Relaxed structures from a DFT study of a regular Si-O bond near the interface of amorphous HfO2 on amorphous SiO2

They can include metastable forms and reference structures, such as a clean host or a free molecule. Learned potentials proposed many of the starting structures, and made any amorphous part.

A reaction's end (HHf40O150Si35, net moment 1 μB), relaxed in HSE06:
226
Lattice="11 0 0 0 11 0 0 0 24.3671" pbc="T T T"
O 7.034 3.639 0.087
Hf 8.014 7.352 0.132
Si 8.035 2.35 0.183
Hf 3.25 10.74 0.29
O 1.153 3.282 0.546
O 0.813 8.62 0.474
O 7.098 1.2 0.916
Hf 4.322 7.585 0.931
O 9.338 2.805 1.07
Hf 10.592 4.671 1.121
O 6.239 8.039 1.242
Hf 10.802 10.214 1.214
O 1.515 0.267 1.34
O 8.705 5.76 1.36
O 9.04 8.689 1.414
Hf 7.331 10.085 1.512
O 3.947 0.856 1.896
O 3.407 9.274 1.89
O 9.176 0.166 1.999
Hf 2.261 2.189 2.084
O 0.55 5.989 2.296
O 4.273 3.3 2.404
O 3.403 6.707 2.487
Hf 5.701 1.899 2.658
O 7.439 2.926 2.942
O 5.842 10.771 2.888
O 0.219 9.101 2.964
O 0.337 1.841 3.09
Hf 9.319 1.91 3.118
Hf 7.843 4.916 3.063
O 1.944 3.897 3.187
O 9.825 4.156 3.207
Hf 1.655 7.646 3.271
O 7.631 9.224 3.343
O 5.915 5.437 3.473
Hf 9.378 8.285 3.487
Hf 3.683 10.484 3.527
Hf 3.827 4.94 3.557
O 2.587 1.112 3.967
O 8.267 6.648 4.101
Hf 0.391 5.036 4.287
O 8.25 0.592 4.371
O 10.909 7.112 4.509
O 2.741 8.821 4.488
O 5.421 1.674 4.607
O 2.182 6.057 4.648
Hf 6.666 10.185 4.838
Hf 1.102 1.929 5.089
O 9.979 2.305 5.217
O 4.676 10.227 5.21
O 3.929 3.924 5.311
O 7.596 4.426 5.293
Hf 6.544 6.297 5.393
O 6.146 8.255 5.358
O 9.316 8.995 5.412
O 4.529 6.334 5.607
O 1.297 3.864 5.689
O 0.314 0.145 5.753
O 10.161 5.269 6.005
Hf 9.223 0.349 6.126
Hf 4.145 8.403 6.151
Hf 4.476 2.212 6.297
Hf 9.871 7.259 6.374
Hf 8.978 3.649 6.481
Hf 2.789 5.206 6.57
O 2.48 1.672 6.651
O 7.329 10.65 6.693
O 7.933 6.679 6.958
O 8.383 1.841 7.169
O 0.524 8.015 7.207
O 2.838 9.797 7.274
Hf 0.876 10.031 7.302
O 4.93 0.596 7.502
O 3.155 7.051 7.466
O 5.958 2.889 7.558
O 9.844 10.335 7.808
O 3.45 3.728 7.933
O 5.098 8.745 7.907
O 0.064 3.012 7.995
O 1.264 5.492 7.99
Hf 6.798 0.967 8.227
O 5.66 5.75 8.346
O 8.814 4.281 8.386
Hf 1.86 2.264 8.53
O 0.985 0.426 8.756
Hf 7.712 6.021 8.9
Hf 1.743 7.331 8.927
Hf 4.037 10.402 8.921
O 9.723 6.56 9.073
Hf 5.163 3.914 9.188
Hf 10.793 4.63 9.157
Hf 4.848 7.417 9.377
O 3.414 1.353 9.513
O 3.163 8.656 9.62
O 0.43 8.892 9.627
O 6.096 10.454 9.562
O 8.457 1.073 9.651
O 6.912 7.609 9.8
Hf 10.142 10.784 9.773
O 3.37 6.128 10.001
O 6.002 2.17 10.05
O 6.956 4.538 10.148
O 1.384 3.538 10.28
O 0.846 6.157 10.485
Hf 8.008 2.846 10.597
O 9.047 9.284 10.659
O 9.834 3.709 10.836
Hf 10.32 7.626 10.837
O 4.008 3.76 10.941
Hf 7.04 9.369 10.968
O 10.821 0.935 11.174
O 5.091 8.411 11.294
O 3.915 10.684 11.307
Hf 4.19 1.75 11.414
Hf 2.509 5.09 11.473
H 5.756 5.857 11.784
O 8.864 6.616 11.827
Hf 0.257 2.663 11.887
Si 4.161 9.382 12.222
O 7.268 10.887 12.172
O 2.373 1.984 12.36
O 7.896 2.402 12.466
O 0.312 7.81 12.511
O 5.441 1.646 12.914
O 0.963 4.397 12.984
O 7.202 8.208 12.959
O 2.88 8.755 12.981
Si 6.983 1.192 13.062
O 3.413 5.902 13.056
Si 8.323 7.034 13.265
O 5.167 9.759 13.469
Si 1.831 1.486 13.845
O 0.313 1.977 13.781
O 1.943 10.913 13.962
O 7.65 5.839 14.108
Si 0.008 7.608 14.068
O 9.401 7.772 14.225
Si 6.135 8.672 14.152
O 9.619 4.193 14.306
Si 2.233 9.398 14.336
Si 0.21 4.604 14.45
Si 4.282 6.049 14.398
O 5.325 7.315 14.423
O 7.406 0.903 14.59
O 5.029 4.62 14.625
O 0.399 6.184 14.689
O 0.872 8.716 14.847
O 2.787 2.176 14.922
Si 8.351 4.793 15.135
O 7.052 9.366 15.292
O 3.278 9.326 15.56
O 7.195 3.818 15.741
Si 7.67 10.831 15.742
O 0.692 3.925 15.834
O 3.47 6.305 15.794
Si 5.582 3.908 15.975
O 9.227 10.909 16.21
O 4.94 2.448 16.285
Si 3.39 2.009 16.406
O 9.015 5.563 16.385
O 0.31 1.46 16.821
O 3.094 0.53 16.951
Si 3.34 9.953 17.04
O 6.878 0.248 17.075
Si 0.895 2.968 17.114
O 5.059 4.803 17.238
Si 4.223 6.202 17.23
Si 10.02 0.664 17.414
O 2.494 2.946 17.378
O 5.376 7.31 17.467
O 4.793 9.812 17.641
Si 8.934 5.735 17.975
O 2.384 9.108 18.025
O 9.163 1.799 18.218
Si 6.163 10.361 18.192
O 3.135 6.511 18.385
O 7.672 6.579 18.388
O 0.17 3.461 18.48
O 10.241 6.521 18.477
O 6.991 9.038 18.613
O 10.399 10.575 18.552
O 8.722 4.318 18.702
Si 6.446 7.518 18.658
Si 9.69 3.094 19.044
Si 2.607 7.893 19.079
O 5.957 0.273 19.488
O 1.213 7.587 19.754
Si 10.67 7.223 19.858
O 5.861 7.106 20.108
Si 9.909 10.203 20.053
O 9.867 8.597 20.173
O 3.622 8.382 20.258
O 8.444 10.791 20.382
Si 7.024 0.5 20.662
O 9.653 2.879 20.661
O 7.195 2.086 20.812
O 10.426 6.176 21.075
Si 4.7 7.545 21.138
O 10.954 10.873 21.102
Si 8.351 2.851 21.63
O 3.922 6.264 21.746
O 7.792 4.309 22.024
O 6.366 10.927 22.003
O 5.41 8.472 22.28
O 1.019 7.514 22.528
Si 0.446 0.295 22.572
O 1.002 1.833 22.583
Si 10.644 6.596 22.626
O 5.189 4.197 22.697
O 2.593 4.084 22.794
Si 3.868 5.118 22.905
O 1.748 10.258 22.937
O 8.571 2.049 23.038
Si 6.103 9.738 23.023
O 9.405 7.459 23.14
Si 6.676 4.596 23.173
Si 1.935 2.79 23.526
Si 1.626 8.636 23.474
O 6.752 6.127 23.592
O 10.801 5.365 23.666
O 10.424 10.945 23.739
O 7.467 9.356 23.825
O 3.195 8.573 23.852
O 3.034 1.796 24.19
O 5.181 10.311 24.229
O 3.926 5.892 24.316

A reaction's end (HHf40O150Si35, net moment 1 μB), relaxed in HSE06:
226
Lattice="11 0 0 0 11 0 0 0 24.3671" pbc="T T T"
O 7.034 3.671 0.05
Hf 8.04 7.348 0.148
Si 8.017 2.376 0.182
Hf 3.279 10.75 0.275
O 0.781 8.661 0.424
O 1.214 3.301 0.56
O 7.079 1.234 0.917
Hf 4.331 7.601 0.943
O 9.325 2.821 1.058
Hf 10.605 4.654 1.151
O 6.253 8.003 1.23
Hf 10.811 10.255 1.224
O 1.56 0.263 1.282
O 8.723 5.823 1.446
O 9.053 8.72 1.383
Hf 7.318 10.092 1.5
O 3.979 0.863 1.877
O 3.41 9.273 1.887
O 9.139 0.159 1.974
Hf 2.277 2.146 2.082
O 0.664 5.896 2.282
O 4.293 3.338 2.434
O 3.449 6.686 2.498
Hf 5.709 1.919 2.688
O 0.244 9.085 2.921
O 5.851 10.775 2.9
O 0.289 1.784 2.961
O 7.427 2.983 2.953
Hf 9.302 1.922 3.097
O 9.836 4.153 3.197
Hf 7.903 4.955 3.183
Hf 1.661 7.596 3.28
O 7.594 9.164 3.299
O 1.952 3.709 3.386
Hf 9.383 8.293 3.429
Hf 3.693 10.476 3.524
Hf 3.923 4.968 3.633
O 5.963 5.457 3.6
O 2.548 1.045 3.91
O 8.203 0.589 4.329
Hf 0.481 4.944 4.317
O 8.333 6.674 4.268
O 10.915 7.113 4.428
O 2.743 8.803 4.498
O 5.385 1.674 4.622
O 2.24 6.036 4.667
Hf 6.687 10.134 4.828
Hf 1.101 2.104 4.957
O 9.926 2.276 5.193
O 4.697 10.187 5.207
O 9.325 9.078 5.316
O 4.008 3.941 5.373
O 7.659 4.433 5.385
O 6.186 8.215 5.421
O 0.294 0.22 5.626
Hf 6.564 6.258 5.576
O 4.53 6.35 5.611
O 1.415 3.911 5.903
O 10.224 5.277 6.037
Hf 9.212 0.378 6.063
Hf 4.159 8.38 6.129
Hf 9.874 7.28 6.22
Hf 4.488 2.206 6.334
Hf 9.081 3.64 6.524
O 2.492 1.641 6.606
Hf 2.823 5.194 6.614
O 7.324 10.669 6.678
O 8.065 6.749 7.032
Hf 0.862 10.119 7.128
O 8.4 1.847 7.189
O 0.477 8.064 7.159
O 2.794 9.687 7.35
O 4.922 0.561 7.523
O 3.218 7.044 7.524
O 5.948 2.878 7.618
O 9.866 10.319 7.732
O 5.117 8.759 7.888
O 0.045 3.045 8.03
O 3.464 3.705 7.976
O 1.281 5.556 8.096
Hf 6.802 0.969 8.22
O 5.819 5.749 8.155
Hf 1.871 2.253 8.43
O 8.85 4.271 8.443
O 0.949 0.437 8.637
Hf 1.698 7.461 8.811
Hf 7.804 6.005 8.923
Hf 4.032 10.346 8.908
Hf 5.151 4.002 9.248
Hf 10.833 4.625 9.228
Hf 4.929 7.363 9.306
O 9.77 6.478 9.38
O 3.349 1.281 9.485
O 6.103 10.437 9.582
O 8.44 1.046 9.672
O 3.236 8.504 9.705
O 0.448 8.937 9.665
Hf 10.173 10.744 9.699
O 6.958 7.574 9.819
O 3.834 5.799 9.986
O 5.985 2.178 10.071
O 6.946 4.575 10.197
O 1.407 3.572 10.302
Hf 7.996 2.836 10.602
O 1.119 6.341 10.57
O 9.101 9.239 10.673
O 9.848 3.647 10.88
Hf 7.107 9.364 10.941
O 4.014 3.628 11.02
Hf 10.464 7.664 10.98
O 10.879 0.893 11.087
O 3.897 10.575 11.22
Hf 4.222 1.663 11.341
O 5.191 8.314 11.335
Hf 2.6 5.056 11.406
Hf 0.298 2.592 11.863
Si 4.19 9.3 12.132
O 9.216 6.563 12.156
O 7.292 10.809 12.235
O 2.387 1.831 12.315
O 7.855 2.35 12.468
O 0.352 8.142 12.688
H 6.426 7.591 12.812
O 5.405 1.548 12.908
O 7.269 8.066 12.863
O 0.985 4.315 12.992
O 3.416 5.858 13.047
O 2.947 8.632 12.957
Si 6.951 1.136 13.064
O 5.081 9.797 13.432
Si 8.464 7.078 13.456
O 0.328 1.805 13.736
Si 1.862 1.394 13.8
O 2.097 10.828 14.079
Si 0.052 7.694 14.19
O 9.605 4.133 14.293
O 7.721 5.923 14.307
Si 2.353 9.297 14.293
Si 0.194 4.582 14.405
Si 4.234 5.997 14.399
O 5.22 7.344 14.401
O 9.45 7.946 14.431
O 7.304 0.889 14.632
O 5.059 4.626 14.638
O 0.335 6.177 14.615
Si 5.314 8.917 14.742
O 2.773 2.185 14.857
O 1.145 8.579 15.051
Si 8.39 4.738 15.191
O 3.708 9.241 15.486
O 6.611 9.47 15.517
O 7.192 3.786 15.77
O 0.698 3.901 15.787
O 3.412 6.25 15.79
Si 7.471 10.886 15.845
Si 5.582 3.894 15.991
Si 3.338 1.977 16.34
O 4.881 2.456 16.293
O 9.034 10.859 16.305
O 9.149 5.365 16.465
O 3.059 0.426 16.739
O 0.168 1.438 16.782
Si 0.807 2.927 17.065
Si 3.403 9.914 17.054
O 6.738 0.391 17.19
O 5.067 4.814 17.245
Si 4.167 6.164 17.229
Si 9.896 0.661 17.443
O 2.405 2.808 17.363
O 5.224 7.39 17.419
O 2.391 8.95 17.817
O 4.725 9.903 17.874
Si 8.874 5.719 18.002
O 7.525 6.543 18.107
O 9.074 1.829 18.24
Si 6.155 10.419 18.318
O 0.09 3.474 18.414
O 3.074 6.405 18.39
O 10.09 6.61 18.534
O 6.99 9.05 18.529
Si 6.394 7.541 18.554
O 10.329 10.598 18.585
O 8.66 4.363 18.839
Si 2.571 7.829 19.015
Si 9.642 3.114 19.065
O 5.95 0.237 19.657
O 1.155 7.636 19.667
Si 10.623 7.261 19.9
O 5.859 7.133 20.02
Si 9.9 10.242 20.113
O 3.598 8.364 20.154
O 9.857 8.639 20.26
O 8.43 10.804 20.462
O 9.688 2.869 20.673
Si 7.042 0.548 20.788
O 7.22 2.135 20.818
O 10.452 6.184 21.091
Si 4.702 7.581 21.071
O 10.972 10.937 21.102
Si 8.385 2.884 21.647
O 3.944 6.307 21.704
O 7.842 4.351 22.012
O 6.394 0.041 22.151
O 5.409 8.572 22.153
O 1.051 7.515 22.511
Si 0.475 0.339 22.582
O 1.032 1.876 22.585
O 5.221 4.246 22.631
Si 10.674 6.597 22.653
O 2.628 4.113 22.779
Si 3.897 5.156 22.873
O 1.768 10.28 22.902
O 8.575 2.064 23.04
Si 6.121 9.741 23.037
Si 6.701 4.635 23.141
O 9.433 7.461 23.149
Si 1.984 2.817 23.529
O 6.779 6.167 23.544
Si 1.632 8.662 23.455
O 10.815 5.362 23.683
O 10.448 10.994 23.74
O 3.2 8.594 23.841
O 7.485 9.323 23.799
O 3.087 1.801 24.147
O 3.959 5.931 24.277
O 5.222 10.236 24.292
